Relaxed structures: Fd-3m LaMg2(111) on Cmcm HfSi2(010)

5 cells of LaMg2(111) on 12 of HfSi2(010), with [1-21] along [101]; the film is strained by −0.1% and −3.9% in the plane and +1.5% along its normal. The learned potential PET-MAD placed the film on the substrate, for up to three pairs of terminations. DFT then relaxed up to 6 Å on each side of the interface, with the rest of the substrate held and the rest of the film rigid, and the same atoms of each slab alone.

The interface (48 Hf, 30 La, 60 Mg and 96 Si atoms), relaxed in r2SCAN+rVV10:
234
Lattice="7.2765 7.299 0 -14.5529 7.299 0 0 0 43.2" pbc="T T F"
Si -0.911 1.825 7.561
Si -8.187 5.474 7.561
Si -4.549 5.474 7.561
Si -0.911 5.474 7.561
Si 2.727 5.474 7.561
Si -11.825 9.124 7.561
Si -8.187 9.124 7.561
Si -4.549 9.124 7.561
Si -0.911 9.124 7.561
Si 2.727 9.124 7.561
Si -8.187 12.773 7.561
Si -4.549 12.773 7.561
Hf -6.369 3.649 8.265
Hf -2.731 3.649 8.265
Hf 0.907 3.649 8.265
Hf -13.646 7.299 8.265
Hf -10.008 7.299 8.265
Hf -6.369 7.299 8.265
Hf -2.731 7.299 8.265
Hf 0.907 7.299 8.265
Hf 4.545 7.299 8.265
Hf -10.008 10.948 8.265
Hf -6.369 10.948 8.265
Hf -2.731 10.948 8.265
Si -2.73 1.827 10.333
Si 0.908 1.827 10.333
Si -4.551 3.652 10.338
Si -0.913 3.652 10.338
Si 2.725 3.652 10.338
Si -10.006 5.477 10.333
Si -6.368 5.477 10.333
Si -2.73 5.477 10.333
Si 0.908 5.477 10.333
Si 4.546 5.477 10.333
Si -11.828 7.302 10.338
Si -8.19 7.302 10.338
Si -4.551 7.302 10.338
Si -0.913 7.302 10.338
Si 2.725 7.302 10.338
Si 6.363 7.302 10.338
Si -10.006 9.126 10.333
Si -6.368 9.126 10.333
Si -2.73 9.126 10.333
Si 0.908 9.126 10.333
Si -8.19 10.951 10.338
Si -4.551 10.951 10.338
Si -0.913 10.951 10.338
Si -6.368 12.776 10.333
Hf -0.91 1.825 12.448
Hf -8.186 5.474 12.448
Hf -4.548 5.474 12.448
Hf -0.91 5.474 12.448
Hf 2.729 5.474 12.448
Hf -11.824 9.124 12.448
Hf -8.186 9.124 12.448
Hf -4.548 9.124 12.448
Hf -0.91 9.124 12.448
Hf 2.729 9.124 12.448
Hf -8.186 12.773 12.448
Hf -4.548 12.773 12.448
Si -6.367 3.65 13.206
Si -2.729 3.65 13.206
Si 0.91 3.65 13.206
Si -13.643 7.299 13.206
Si -10.005 7.299 13.206
Si -6.367 7.299 13.206
Si -2.729 7.299 13.206
Si 0.91 7.299 13.206
Si 4.548 7.299 13.206
Si -10.005 10.948 13.206
Si -6.367 10.948 13.206
Si -2.729 10.948 13.206
Si -4.548 3.649 14.759
Si -0.91 3.65 14.759
Si 2.729 3.65 14.759
Si -11.824 7.299 14.759
Si -8.186 7.299 14.759
Si -4.548 7.299 14.759
Si -0.91 7.299 14.759
Si 2.729 7.299 14.759
Si 6.367 7.299 14.759
Si -8.186 10.948 14.759
Si -4.548 10.948 14.759
Si -0.91 10.948 14.759
Hf -2.729 1.825 15.517
Hf 0.91 1.825 15.517
Hf -10.005 5.474 15.517
Hf -6.367 5.474 15.517
Hf -2.729 5.474 15.517
Hf 0.91 5.474 15.517
Hf 4.548 5.474 15.517
Hf -10.005 9.124 15.517
Hf -6.367 9.124 15.517
Hf -2.729 9.124 15.517
Hf 0.91 9.124 15.517
Hf -6.367 12.773 15.517
Si -0.918 1.824 17.607
Si -2.726 3.644 17.598
Si 0.915 3.63 17.609
Si -0.928 5.479 17.617
Si 2.745 5.476 17.609
Si 0.91 7.319 17.602
Si 4.551 7.311 17.6
Si 2.741 9.129 17.61
Si -6.365 3.645 17.66
Si -8.17 5.446 17.672
Si -4.533 5.474 17.659
Si -13.646 7.312 17.654
Si -10.015 7.278 17.666
Si -6.348 7.282 17.659
Si -2.739 7.296 17.66
Si -11.826 9.111 17.667
Si -8.175 9.127 17.678
Si -4.566 9.113 17.671
Si -0.913 9.135 17.664
Si -9.995 10.948 17.658
Si -6.396 10.963 17.666
Si -2.726 10.963 17.667
Si -8.195 12.775 17.668
Si -4.567 12.793 17.665
Si 0.907 5.473 19.522
Hf 2.758 7.336 19.641
Hf -4.469 3.61 19.657
Hf -0.947 3.611 19.664
Hf -8.093 7.196 19.743
Hf 6.316 7.373 19.66
Hf -4.655 11.042 19.743
Hf 2.758 3.642 19.771
Hf -4.55 7.188 19.809
Hf -11.931 7.288 19.815
Hf -0.914 7.334 19.775
Hf -0.83 10.924 19.829
Hf -8.221 11.029 19.828
Si -9.974 9.065 19.871
Si -2.789 9.159 19.854
Si 4.438 5.631 20.838
Si 1.065 9.037 20.825
Si -2.714 1.839 20.881
Si -10.023 5.467 20.896
Si -6.399 5.461 20.882
Si -6.366 9.098 20.897
Si -6.387 12.738 20.877
Si 0.81 1.995 20.98
Si -2.551 5.386 20.983
La 0.918 5.458 22.32
La -4.794 3.909 22.648
La -9.326 8.373 22.574
La -3.447 9.8 22.561
La 6.632 7.035 22.655
Mg -1.448 3.087 22.91
Mg -5.921 7.302 22.864
Mg -4.537 13.2 22.862
Mg 4.316 4.329 23.046
Mg -0.208 8.866 23.052
La 3.283 7.844 23.268
La -8.39 5.044 23.41
La -6.78 10.719 23.409
La 1.924 1.996 23.739
La -2.533 6.463 23.759
Mg -0.314 4.22 25.56
Mg 2.606 4.987 25.564
Mg -5.444 5.676 25.627
Mg 5.5 5.671 25.642
Mg -10.523 7.104 25.631
Mg 0.45 7.154 25.567
Mg -7.602 7.832 25.59
Mg -4.724 8.589 25.628
Mg -1.774 9.39 25.618
Mg -9.718 10.063 25.617
Mg 1.123 10.061 25.636
Mg -3.997 11.516 25.587
Mg -6.145 13.681 25.627
Mg -1.073 1.319 25.653
Mg -3.212 3.46 25.651
La 1.892 2.043 27.537
La -2.495 6.442 27.53
La -8.331 4.971 27.587
La 3.342 7.899 27.569
La -6.854 10.785 27.585
Mg -4.951 3.951 28.177
Mg 0.87 5.411 28.177
Mg 6.692 6.871 28.177
Mg -9.316 8.331 28.177
Mg -3.495 9.791 28.177
La -1.571 2.959 28.789
La 4.25 4.418 28.789
La -5.937 7.338 28.789
La -0.116 8.798 28.789
La -4.482 13.177 28.789
Mg 0.63 0.785 30.744
Mg -4.465 2.252 30.748
Mg 1.356 3.711 30.748
Mg -3.736 5.165 30.744
Mg -8.831 6.631 30.748
Mg 2.085 6.625 30.744
Mg -3.009 8.091 30.748
Mg -8.102 9.544 30.744
Mg -2.28 11.004 30.744
Mg -7.375 12.47 30.748
Mg -6.647 4.437 30.751
Mg -0.826 5.897 30.751
Mg 4.996 7.356 30.751
Mg -11.013 8.816 30.751
Mg -5.191 10.276 30.751
La -1.54 2.998 32.714
La 4.281 4.457 32.714
La -11.727 5.917 32.714
La -5.906 7.377 32.714
La -0.085 8.837 32.714
Mg 1.825 1.993 33.257
Mg -8.362 4.913 33.257
Mg -2.541 6.373 33.257
Mg 3.281 7.833 33.257
Mg -6.906 10.752 33.257
La -4.994 3.916 33.895
La 0.827 5.376 33.895
La 6.648 6.835 33.895
La -9.36 8.295 33.895
La -3.539 9.755 33.895
Mg -2.798 1.734 35.739
Mg 3.023 3.194 35.739
Mg -7.164 6.113 35.739
Mg -1.343 7.573 35.739
Mg -5.709 11.953 35.739
Mg 0.122 2.459 35.757
Mg -2.081 4.668 35.755
Mg -10.065 5.379 35.757
Mg 3.74 6.128 35.755
Mg -4.244 6.838 35.757
Mg -12.268 7.588 35.755
Mg 1.577 8.298 35.757
Mg -6.447 9.048 35.755
Mg -0.626 10.508 35.755
Mg -8.61 11.218 35.757

The strained slab of Fd-3m LaMg2(111) alone (30 La and 60 Mg atoms), relaxed in r2SCAN+rVV10:
90
Lattice="7.2765 7.299 0 -14.5529 7.299 0 0 0 26.88" pbc="T T F"
La -4.91 4.037 6.813
La 0.898 5.477 6.814
La 6.735 6.957 6.814
La -9.29 8.396 6.814
La -3.452 9.867 6.814
Mg -1.541 3.017 7.217
Mg 4.282 4.476 7.213
Mg -11.727 5.934 7.216
Mg -5.906 7.398 7.215
Mg -0.082 8.856 7.214
La 1.863 2.028 7.935
La -8.324 4.948 7.935
La -2.503 6.407 7.935
La 3.325 7.872 7.935
La -6.863 10.792 7.936
Mg -1.037 1.313 9.834
Mg -3.231 3.51 9.832
Mg -0.317 4.234 9.831
Mg 2.59 4.969 9.829
Mg -5.403 5.693 9.832
Mg 5.505 5.694 9.827
Mg -10.504 7.154 9.831
Mg 0.418 7.152 9.83
Mg -7.598 7.889 9.83
Mg -4.683 8.615 9.829
Mg -1.775 9.348 9.831
Mg -9.768 10.072 9.83
Mg 1.139 10.073 9.828
Mg -3.947 11.531 9.833
Mg -6.142 13.729 9.833
La 1.886 2.077 11.815
La -8.303 4.996 11.816
La -2.481 6.455 11.816
La 3.338 7.914 11.816
La -6.848 10.834 11.816
Mg -4.947 3.97 12.402
Mg 0.874 5.43 12.402
Mg 6.695 6.89 12.402
Mg -9.313 8.35 12.402
Mg -3.492 9.81 12.402
La -1.568 2.978 13.014
La 4.253 4.438 13.014
La -11.755 5.897 13.014
La -5.934 7.357 13.014
La -0.113 8.817 13.014
Mg 0.633 0.805 14.969
Mg -4.461 2.271 14.973
Mg 1.36 3.731 14.973
Mg -6.643 4.456 14.976
Mg -3.732 5.184 14.969
Mg -0.822 5.916 14.976
Mg 2.089 6.644 14.969
Mg -8.827 6.65 14.973
Mg 4.999 7.375 14.976
Mg -3.006 8.11 14.973
Mg -11.009 8.835 14.976
Mg -8.098 9.563 14.969
Mg -5.188 10.295 14.976
Mg -2.277 11.023 14.969
Mg -7.372 12.489 14.973
La -1.537 3.017 16.939
La 4.284 4.476 16.939
La -11.724 5.936 16.939
La -5.903 7.396 16.939
La -0.082 8.856 16.939
Mg 1.829 2.013 17.482
Mg -8.358 4.932 17.482
Mg -2.537 6.392 17.482
Mg 3.284 7.852 17.482
Mg -6.903 10.771 17.482
La -4.991 3.935 18.12
La 0.83 5.395 18.12
La 6.652 6.854 18.12
La -9.357 8.314 18.12
La -3.535 9.774 18.12
Mg -2.795 1.753 19.964
Mg 0.126 2.478 19.982
Mg 3.026 3.213 19.964
Mg -2.078 4.688 19.98
Mg -10.061 5.398 19.982
Mg -7.161 6.133 19.964
Mg 3.743 6.147 19.98
Mg -4.24 6.858 19.982
Mg -12.265 7.607 19.98
Mg -1.34 7.592 19.964
Mg 1.581 8.317 19.982
Mg -6.443 9.067 19.98
Mg -0.622 10.527 19.98
Mg -8.606 11.237 19.982
Mg -5.705 11.972 19.964

The interface (48 Hf, 30 La, 60 Mg and 96 Si atoms), relaxed in r2SCAN+rVV10:
234
Lattice="7.2765 7.299 0 -14.5529 7.299 0 0 0 40.96" pbc="T T F"
Hf -4.551 3.647 6.776
Hf -0.913 3.647 6.776
Hf 2.725 3.647 6.776
Hf -11.828 7.297 6.776
Hf -8.189 7.297 6.776
Hf -4.551 7.297 6.776
Hf -0.913 7.297 6.776
Hf 2.725 7.297 6.776
Hf 6.363 7.297 6.776
Hf -8.189 10.946 6.776
Hf -4.551 10.946 6.776
Hf -0.913 10.946 6.776
Si -2.732 1.823 6.982
Si 0.906 1.823 6.982
Si -10.008 5.472 6.982
Si -6.37 5.472 6.982
Si -2.732 5.472 6.982
Si 0.907 5.472 6.982
Si 4.545 5.472 6.982
Si -10.008 9.122 6.982
Si -6.37 9.122 6.982
Si -2.732 9.122 6.982
Si 0.906 9.122 6.982
Si -6.37 12.771 6.982
Si -0.91 1.821 8.769
Si -8.187 5.471 8.769
Si -4.549 5.471 8.769
Si -0.91 5.471 8.769
Si 2.728 5.471 8.769
Si -11.825 9.12 8.769
Si -8.187 9.12 8.769
Si -4.549 9.12 8.769
Si -0.91 9.12 8.769
Si 2.728 9.12 8.769
Si -8.187 12.77 8.769
Si -4.549 12.77 8.769
Hf -6.367 3.647 9.612
Hf -2.729 3.647 9.612
Hf 0.909 3.647 9.612
Hf -13.644 7.296 9.612
Hf -10.005 7.296 9.612
Hf -6.367 7.296 9.612
Hf -2.729 7.296 9.612
Hf 0.909 7.296 9.612
Hf 4.547 7.296 9.612
Hf -10.005 10.946 9.612
Hf -6.367 10.946 9.612
Hf -2.729 10.946 9.612
Si -2.729 1.825 11.684
Si 0.91 1.825 11.684
Si -4.548 3.649 11.686
Si -0.91 3.65 11.686
Si 2.729 3.65 11.686
Si -10.005 5.474 11.684
Si -6.367 5.474 11.684
Si -2.729 5.474 11.684
Si 0.91 5.474 11.684
Si 4.548 5.474 11.684
Si -11.824 7.299 11.686
Si -8.186 7.299 11.686
Si -4.548 7.299 11.686
Si -0.91 7.299 11.686
Si 2.729 7.299 11.686
Si 6.367 7.299 11.686
Si -10.005 9.124 11.684
Si -6.367 9.124 11.684
Si -2.729 9.124 11.684
Si 0.91 9.124 11.684
Si -8.186 10.948 11.686
Si -4.548 10.948 11.686
Si -0.91 10.948 11.686
Si -6.367 12.773 11.684
Hf -0.91 1.825 13.786
Hf -8.186 5.474 13.786
Hf -4.548 5.474 13.786
Hf -0.91 5.474 13.786
Hf 2.729 5.474 13.786
Hf -11.824 9.124 13.786
Hf -8.186 9.124 13.786
Hf -4.548 9.124 13.786
Hf -0.91 9.124 13.786
Hf 2.729 9.124 13.786
Hf -8.186 12.773 13.786
Hf -4.548 12.773 13.786
Si -6.355 3.639 14.517
Si -13.656 7.317 14.512
Si -10.005 7.312 14.474
Si -6.355 7.298 14.475
Si -2.711 7.302 14.532
Si -2.726 10.938 14.479
Si -10.013 10.951 14.537
Si -6.372 10.954 14.474
Si -2.722 3.639 14.564
Si 0.908 3.65 14.58
Si 0.907 7.295 14.576
Si 4.538 7.308 14.577
Si -8.18 7.279 16.043
Si -4.568 10.949 16.05
Si -4.529 3.619 16.123
Si -11.814 7.347 16.067
Si -4.513 7.309 16.086
Si 6.349 7.333 16.128
Si -8.171 10.956 16.08
Si -0.907 10.961 16.064
Si -0.922 3.633 16.163
Si 2.736 3.637 16.155
Si -0.923 7.298 16.157
Si 2.726 7.301 16.163
Hf -10.051 5.474 16.686
Hf -6.303 5.477 16.74
Hf -6.367 9.088 16.695
Hf -6.364 12.832 16.747
Hf -9.947 9.118 16.838
Hf -2.729 9.178 16.838
Hf 0.906 1.813 16.879
Hf -2.74 5.465 16.88
Hf 0.91 5.472 16.906
Hf 4.562 5.458 16.895
Hf 0.883 9.139 16.892
Hf -2.748 1.807 17.053
Si -8.205 5.531 18.539
Si -6.309 10.928 18.559
Si -6.353 7.357 18.902
Si -2.843 7.403 18.94
Si -8.021 9.186 18.938
Si -2.66 11.108 18.926
Si -4.486 12.785 18.904
Si 0.889 3.64 19.039
Si -6.441 3.752 19.034
Si -0.915 5.454 19.048
Si -4.603 5.584 19.019
Si 4.647 7.078 19.043
Si -13.542 7.244 19.012
Si -9.88 7.26 19.028
Si -11.717 8.996 18.955
Si 2.508 9.231 19.043
Si -4.575 9.257 19.037
Si -8.093 12.698 19.036
Si -0.781 1.772 19.139
Si -2.779 3.782 19.138
Si 2.765 5.385 19.115
Si 0.827 7.335 19.102
Si -0.992 9.176 19.073
Si -9.957 10.866 19.072
La -7.753 5.654 21.239
La -2.99 1.568 21.262
La -6.202 11.425 21.253
La 2.665 3.196 21.423
La -1.374 7.241 21.421
Mg 0.081 0.403 21.505
Mg -4.15 4.638 21.504
Mg 1.723 6.296 21.534
Mg -8.74 9.062 21.524
Mg -2.81 10.391 21.509
La -0.802 3.75 21.707
La -11.33 6.833 21.662
La -5.016 7.784 21.651
La 4.924 5.28 21.8
La 0.715 9.501 21.791
Mg -5.923 5.138 24.139
Mg -8.121 7.376 24.149
Mg 2.823 7.395 24.125
Mg -4.469 11.013 24.145
Mg -6.699 13.223 24.148
Mg -1.541 0.793 24.231
Mg 1.317 1.557 24.159
Mg -3.751 3.017 24.228
Mg -2.996 5.881 24.158
Mg -2.31 8.841 24.207
Mg -10.287 9.539 24.213
Mg -7.416 10.263 24.191
Mg -1.593 11.719 24.186
Mg 2.065 4.521 24.321
Mg -0.04 6.629 24.314
La -0.834 3.728 26.122
La 4.992 5.167 26.121
La -11.021 6.635 26.072
La -5.204 8.109 26.072
La 0.606 9.565 26.111
Mg 2.538 2.726 26.746
Mg -7.649 5.646 26.746
Mg -1.828 7.106 26.746
Mg 3.993 8.565 26.746
Mg -6.194 11.485 26.746
La 0.096 0.273 27.358
La -4.27 4.653 27.358
La 1.551 6.113 27.358
La -8.636 9.032 27.358
La -2.814 10.492 27.358
Mg -2.068 2.48 29.313
Mg 0.842 3.212 29.32
Mg -7.163 3.946 29.317
Mg 3.753 3.94 29.313
Mg -1.342 5.406 29.317
Mg -9.345 6.131 29.32
Mg -6.434 6.859 29.313
Mg 4.479 6.866 29.317
Mg -3.524 7.591 29.32
Mg -11.529 8.325 29.317
Mg -0.613 8.319 29.313
Mg 2.297 9.051 29.32
Mg -5.708 9.785 29.317
Mg -7.89 11.97 29.32
Mg -4.979 12.698 29.313
La 0.127 0.312 31.284
La -4.239 4.692 31.284
La 1.582 6.152 31.284
La -8.605 9.071 31.284
La -2.784 10.531 31.284
Mg -0.873 3.688 31.826
Mg 4.948 5.148 31.826
Mg -11.06 6.607 31.826
Mg -5.239 8.067 31.826
Mg 0.582 9.527 31.826
La 2.494 2.691 32.465
La -7.693 5.61 32.465
La -1.871 7.07 32.465
La 3.95 8.53 32.465
La -6.237 11.449 32.465
Mg -0.414 1.983 34.324
Mg -5.497 3.428 34.308
Mg -2.576 4.153 34.326
Mg 0.324 4.888 34.308
Mg 3.245 5.613 34.326
Mg 6.146 6.348 34.308
Mg -4.78 6.363 34.324
Mg -12.763 7.073 34.326
Mg -9.863 7.808 34.308
Mg 1.042 7.823 34.324
Mg -6.942 8.533 34.326
Mg -4.042 9.268 34.308
Mg -1.121 9.993 34.326
Mg -9.146 10.742 34.324
Mg -3.324 12.202 34.324

The interface (48 Hf, 30 La, 60 Mg and 96 Si atoms), relaxed in r2SCAN+rVV10:
234
Lattice="7.2765 7.299 0 -14.5529 7.299 0 0 0 40.96" pbc="T T F"
Si -0.911 1.825 6.541
Si -8.187 5.474 6.541
Si -4.549 5.474 6.541
Si -0.911 5.474 6.541
Si 2.727 5.474 6.541
Si -11.825 9.124 6.541
Si -8.187 9.124 6.541
Si -4.549 9.124 6.541
Si -0.911 9.124 6.541
Si 2.727 9.124 6.541
Si -8.187 12.773 6.541
Si -4.549 12.773 6.541
Hf -6.369 3.649 7.245
Hf -2.731 3.649 7.245
Hf 0.907 3.649 7.245
Hf -13.646 7.299 7.245
Hf -10.008 7.299 7.245
Hf -6.369 7.299 7.245
Hf -2.731 7.299 7.245
Hf 0.907 7.299 7.245
Hf 4.545 7.299 7.245
Hf -10.008 10.948 7.245
Hf -6.369 10.948 7.245
Hf -2.731 10.948 7.245
Si -2.73 1.827 9.313
Si 0.908 1.827 9.313
Si -4.551 3.652 9.318
Si -0.913 3.652 9.318
Si 2.725 3.652 9.318
Si -10.006 5.477 9.313
Si -6.368 5.477 9.313
Si -2.73 5.477 9.313
Si 0.908 5.477 9.313
Si 4.546 5.477 9.313
Si -11.828 7.302 9.318
Si -8.19 7.302 9.318
Si -4.551 7.302 9.318
Si -0.913 7.302 9.318
Si 2.725 7.302 9.318
Si 6.363 7.302 9.318
Si -10.006 9.126 9.313
Si -6.368 9.126 9.313
Si -2.73 9.126 9.313
Si 0.908 9.126 9.313
Si -8.19 10.951 9.318
Si -4.551 10.951 9.318
Si -0.913 10.951 9.318
Si -6.368 12.776 9.313
Hf -0.91 1.825 11.428
Hf -8.186 5.474 11.428
Hf -4.548 5.474 11.428
Hf -0.91 5.474 11.428
Hf 2.729 5.474 11.428
Hf -11.824 9.124 11.428
Hf -8.186 9.124 11.428
Hf -4.548 9.124 11.428
Hf -0.91 9.124 11.428
Hf 2.729 9.124 11.428
Hf -8.186 12.773 11.428
Hf -4.548 12.773 11.428
Si -6.367 3.65 12.186
Si -2.729 3.65 12.186
Si 0.91 3.65 12.186
Si -13.643 7.299 12.186
Si -10.005 7.299 12.186
Si -6.367 7.299 12.186
Si -2.729 7.299 12.186
Si 0.91 7.299 12.186
Si 4.548 7.299 12.186
Si -10.005 10.948 12.186
Si -6.367 10.948 12.186
Si -2.729 10.948 12.186
Si -4.548 3.649 13.739
Si -0.91 3.65 13.739
Si 2.729 3.65 13.739
Si -11.824 7.299 13.739
Si -8.186 7.299 13.739
Si -4.548 7.299 13.739
Si -0.91 7.299 13.739
Si 2.729 7.299 13.739
Si 6.367 7.299 13.739
Si -8.186 10.948 13.739
Si -4.548 10.948 13.739
Si -0.91 10.948 13.739
Hf -2.729 1.825 14.497
Hf 0.91 1.825 14.497
Hf -10.005 5.474 14.497
Hf -6.367 5.474 14.497
Hf -2.729 5.474 14.497
Hf 0.91 5.474 14.497
Hf 4.548 5.474 14.497
Hf -10.005 9.124 14.497
Hf -6.367 9.124 14.497
Hf -2.729 9.124 14.497
Hf 0.91 9.124 14.497
Hf -6.367 12.773 14.497
Si -0.92 1.813 16.643
Si -6.372 3.648 16.632
Si -2.751 3.642 16.638
Si 0.906 3.65 16.621
Si -8.183 5.471 16.619
Si -4.562 5.457 16.638
Si -0.915 5.471 16.624
Si 2.74 5.49 16.642
Si -13.661 7.297 16.634
Si -10.005 7.294 16.6
Si -6.371 7.299 16.606
Si -2.736 7.296 16.611
Si 0.921 7.309 16.643
Si 4.548 7.299 16.646
Si -11.825 9.129 16.615
Si -8.179 9.138 16.623
Si -4.559 9.124 16.608
Si -0.901 9.128 16.621
Si -9.988 10.965 16.625
Si -6.372 10.953 16.613
Si -2.725 10.955 16.615
Si -8.182 12.776 16.647
Si -4.556 12.777 16.611
Si 2.719 9.13 16.652
Hf -0.925 3.648 18.717
Hf 2.742 3.65 18.715
Hf -11.821 7.285 18.697
Hf -8.169 7.298 18.681
Hf -4.587 7.284 18.696
Hf -0.931 7.314 18.723
Hf -8.126 10.993 18.745
Hf -4.585 10.97 18.681
Hf -0.886 10.969 18.721
Hf -4.62 3.617 18.767
Hf 2.784 7.338 18.758
Hf 6.327 7.266 18.763
Si -2.745 9.166 19.149
Si -9.96 9.144 19.158
Si 0.915 5.484 19.314
Si 0.906 1.819 19.412
Si -2.77 5.463 19.371
Si -10.066 5.441 19.468
Si -6.395 9.009 19.697
Si -2.696 1.898 19.805
Si 4.509 5.384 19.838
Si -6.386 5.675 19.892
Si 0.74 9.052 19.981
Si -6.151 12.823 19.985
Mg 1.005 3.643 21.4
Mg -1.082 5.681 21.435
Mg -3.173 7.836 21.389
Mg -11.458 8.845 21.381
Mg -8.463 9.388 21.449
Mg -2.654 10.826 21.433
Mg -4.222 5.079 21.529
Mg -8.975 6.475 21.531
Mg 1.646 6.692 21.541
Mg 0.357 0.45 21.566
Mg -6.93 3.943 21.623
Mg 4.63 7.281 21.605
Mg 2.641 9.43 21.64
Mg -5.62 10.508 21.567
Mg -8.029 12.386 21.623
La -6.194 7.364 22.777
La -4.671 13.128 23.041
La -1.836 2.835 23.069
La 3.853 4.388 23.151
La -0.436 8.673 23.263
Mg 1.5 1.879 23.948
Mg -2.886 6.245 23.941
Mg -8.652 4.765 23.976
Mg -7.306 10.67 24.002
Mg 2.939 7.712 24.053
La 0.46 5.23 24.6
La -9.675 8.163 24.597
La -3.889 9.667 24.61
La -5.281 3.83 24.757
La 6.341 6.753 24.768
Mg -3.113 1.641 26.501
Mg -0.203 2.373 26.508
Mg 2.708 3.101 26.501
Mg -2.387 4.567 26.505
Mg -10.39 5.293 26.508
Mg -7.479 6.021 26.501
Mg 3.434 6.027 26.505
Mg -4.569 6.752 26.508
Mg -12.574 7.487 26.505
Mg -1.658 7.48 26.501
Mg 1.252 8.212 26.508
Mg -6.753 8.947 26.505
Mg -0.932 10.406 26.505
Mg -8.935 11.132 26.508
Mg -6.024 11.86 26.501
La -5.274 3.851 28.461
La 0.548 5.31 28.461
La 6.369 6.77 28.461
La -9.639 8.23 28.461
La -3.818 9.69 28.461
Mg -1.903 2.861 29.068
Mg 3.918 4.321 29.068
Mg -6.269 7.24 29.068
Mg -0.448 8.7 29.068
Mg -4.813 13.079 29.068
La 1.477 1.868 29.68
La -8.71 4.787 29.68
La -2.889 6.247 29.68
La 2.932 7.707 29.68
La -7.255 10.627 29.68
Mg -1.421 1.144 31.601
Mg -3.611 3.34 31.611
Mg -0.699 4.059 31.613
Mg 2.21 4.8 31.611
Mg -5.787 5.523 31.601
Mg 5.122 5.519 31.613
Mg -10.886 6.979 31.613
Mg 0.035 6.983 31.601
Mg -7.977 7.72 31.611
Mg -5.065 8.439 31.613
Mg -2.156 9.179 31.611
Mg -10.152 9.903 31.601
Mg 0.756 9.899 31.613
Mg -4.331 11.363 31.601
Mg -6.522 13.559 31.611
La 1.516 1.914 33.511
La -8.672 4.834 33.511
La -2.85 6.293 33.511
La 2.971 7.753 33.511
La -7.216 10.673 33.511
Mg -5.346 3.786 34.227
Mg 0.475 5.246 34.227
Mg 6.296 6.706 34.227
Mg -9.712 8.165 34.227
Mg -3.891 9.625 34.227
La -2.001 2.74 34.565
La 3.82 4.2 34.565
La -6.367 7.119 34.565
La -0.545 8.579 34.565
La -4.911 12.958 34.565

The strained slab of Fd-3m LaMg2(111) alone (30 La and 60 Mg atoms), relaxed in r2SCAN+rVV10:
90
Lattice="7.2765 7.299 0 -14.5529 7.299 0 0 0 26.88" pbc="T T F"
Mg 0.252 0.722 6.844
Mg 0.992 3.605 6.806
Mg -7.064 4.386 6.807
Mg -4.114 5.101 6.844
Mg -1.243 5.847 6.806
Mg -9.195 6.524 6.806
Mg 1.707 6.561 6.844
Mg 4.578 7.306 6.807
Mg -3.374 7.984 6.806
Mg -11.43 8.766 6.806
Mg 2.448 9.444 6.807
Mg -8.48 9.481 6.844
Mg -5.609 10.226 6.807
Mg -2.658 10.941 6.844
Mg -7.74 12.364 6.807
La -1.914 2.938 8.814
La 3.905 4.395 8.813
La -6.282 7.314 8.812
La -0.461 8.773 8.812
La -4.826 13.154 8.813
Mg 1.438 1.914 9.366
Mg -8.749 4.834 9.367
Mg -2.929 6.294 9.367
Mg 2.893 7.754 9.367
Mg -7.294 10.673 9.367
La -5.4 3.803 9.808
La 0.419 5.26 9.807
La 6.242 6.721 9.808
La -9.767 8.181 9.807
La -3.945 9.641 9.808
Mg -3.183 1.656 11.913
Mg -0.273 2.387 11.92
Mg 2.638 3.115 11.913
Mg -2.457 4.582 11.917
Mg -10.46 5.307 11.92
Mg -7.549 6.035 11.913
Mg 3.365 6.042 11.917
Mg -4.639 6.767 11.92
Mg -12.644 7.501 11.917
Mg -1.728 7.495 11.913
Mg 1.183 8.227 11.92
Mg -6.822 8.961 11.917
Mg -1.001 10.421 11.917
Mg -9.004 11.146 11.92
Mg -6.093 11.874 11.913
La -5.343 3.865 13.873
La 0.478 5.325 13.873
La 6.299 6.785 13.873
La -9.709 8.245 13.873
La -3.888 9.704 13.873
Mg -1.972 2.875 14.48
Mg 3.849 4.335 14.48
Mg -6.338 7.255 14.48
Mg -0.517 8.714 14.48
Mg -4.883 13.094 14.48
La 1.407 1.882 15.092
La -8.78 4.802 15.092
La -2.959 6.262 15.092
La 2.862 7.722 15.092
La -7.325 10.641 15.092
Mg -1.49 1.159 17.013
Mg -3.681 3.355 17.023
Mg -0.769 4.074 17.025
Mg 2.14 4.814 17.023
Mg -5.856 5.538 17.013
Mg 5.052 5.534 17.025
Mg -10.956 6.994 17.025
Mg -0.035 6.998 17.013
Mg -8.047 7.734 17.023
Mg -5.135 8.453 17.025
Mg -2.225 9.194 17.023
Mg -10.222 9.917 17.013
Mg 0.686 9.913 17.025
Mg -4.401 11.377 17.013
Mg -6.591 13.573 17.023
La 1.446 1.929 18.923
La -8.741 4.848 18.923
La -2.92 6.308 18.923
La 2.901 7.768 18.923
La -7.286 10.687 18.923
Mg -5.416 3.801 19.639
Mg 0.406 5.26 19.639
Mg 6.227 6.72 19.639
Mg -9.781 8.18 19.639
Mg -3.96 9.64 19.639
La -2.07 2.754 19.977
La 3.751 4.214 19.977
La -6.436 7.134 19.977
La -0.615 8.594 19.977
La -4.981 12.973 19.977
